Relaxed surfaces of BaLa3Pr2Ni6 (P21/m)

Miller indices refer to the conventional cell with roughly a = 8.0 Å, b = 4.1 Å, c = 17.3 Å, beta = 96.7°. A slab's termination, or an adsorbate's site, needn't be the most stable one. Unless it was free, the lattice is the bulk crystal's, which may come from another functional.

A (001) slab (2 Ba, 6 La, 12 Ni and 4 Pr atoms), relaxed in RPBE:
24
Lattice="4.2418 0 0 0 8.0713 0 0 0 30.694" pbc="T T F"
Ba 3.181 3.023 7.798
La 3.181 7.057 8.24
Ni 1.06 0.819 9.168
Ni 1.06 5.225 9.17
Ni 3.181 0.936 10.51
Ni 3.181 5.108 10.51
Pr 1.06 3.021 11.162
Pr 1.06 7.058 11.368
La 3.181 1.037 13.819
La 3.181 5.007 13.818
Ni 1.06 3.022 14.544
Ni 1.06 7.058 14.596
Ni 3.181 3.022 16.098
Ni 3.181 7.057 16.15
La 1.06 0.971 16.875
La 1.06 5.073 16.876
Pr 3.181 3.021 19.326
Pr 3.181 7.058 19.532
Ni 1.06 1.072 20.184
Ni 1.06 4.972 20.184
Ni 3.181 1.189 21.526
Ni 3.181 4.855 21.524
La 1.06 3.023 22.454
Ba 1.06 7.057 22.897

A (001) slab with H added as an adsorbate (4 Ba, 1 H, 12 La, 24 Ni and 8 Pr atoms), relaxed in RPBE with the first 34 atoms held:
49
Lattice="-8.4836 0 0 -4.2418 -8.0713 0 0 0 30.694" pbc="T T F"
Ba -9.544 -5.049 6.548
Ba -5.302 -5.049 6.548
La -5.302 -1.014 6.99
La -1.06 -1.014 6.99
Ni -11.665 -7.252 7.918
Ni -7.423 -7.252 7.918
Ni -7.423 -2.847 7.92
Ni -3.181 -2.847 7.92
Ni -9.544 -7.135 9.26
Ni -5.302 -7.135 9.26
Ni -9.544 -2.964 9.26
Ni -5.302 -2.964 9.26
Pr -7.423 -5.05 9.912
Pr -3.181 -5.05 9.912
Pr -7.423 -1.013 10.118
Pr -3.181 -1.013 10.118
La -9.544 -7.034 12.569
La -5.302 -7.034 12.569
La -9.544 -3.064 12.568
La -5.302 -3.064 12.568
Ni -7.423 -5.049 13.294
Ni -3.181 -5.049 13.294
Ni -7.423 -1.014 13.346
Ni -3.181 -1.014 13.346
Ni -9.544 -5.049 14.848
Ni -5.302 -5.049 14.848
Ni -5.302 -1.014 14.9
Ni -1.06 -1.014 14.9
La -11.665 -7.1 15.625
La -7.423 -7.1 15.625
La -7.423 -2.999 15.626
La -3.181 -2.999 15.626
Pr -9.544 -5.05 18.076
Pr -5.302 -5.05 18.076
Pr -1.06 -1.062 18.273
Pr -5.302 -1.024 18.289
Ni -11.665 -7.011 18.947
Ni -7.423 -7.011 18.947
Ni -7.448 -3.111 18.937
Ni -3.156 -3.111 18.937
Ni -5.302 -6.927 20.244
Ni -9.544 -6.887 20.267
Ni -5.302 -3.21 20.264
Ni -9.544 -3.218 20.464
La -7.451 -5.027 21.207
La -3.154 -5.027 21.207
Ba -7.445 -1.038 21.655
Ba -3.159 -1.038 21.655
H -9.544 -3.285 22.083
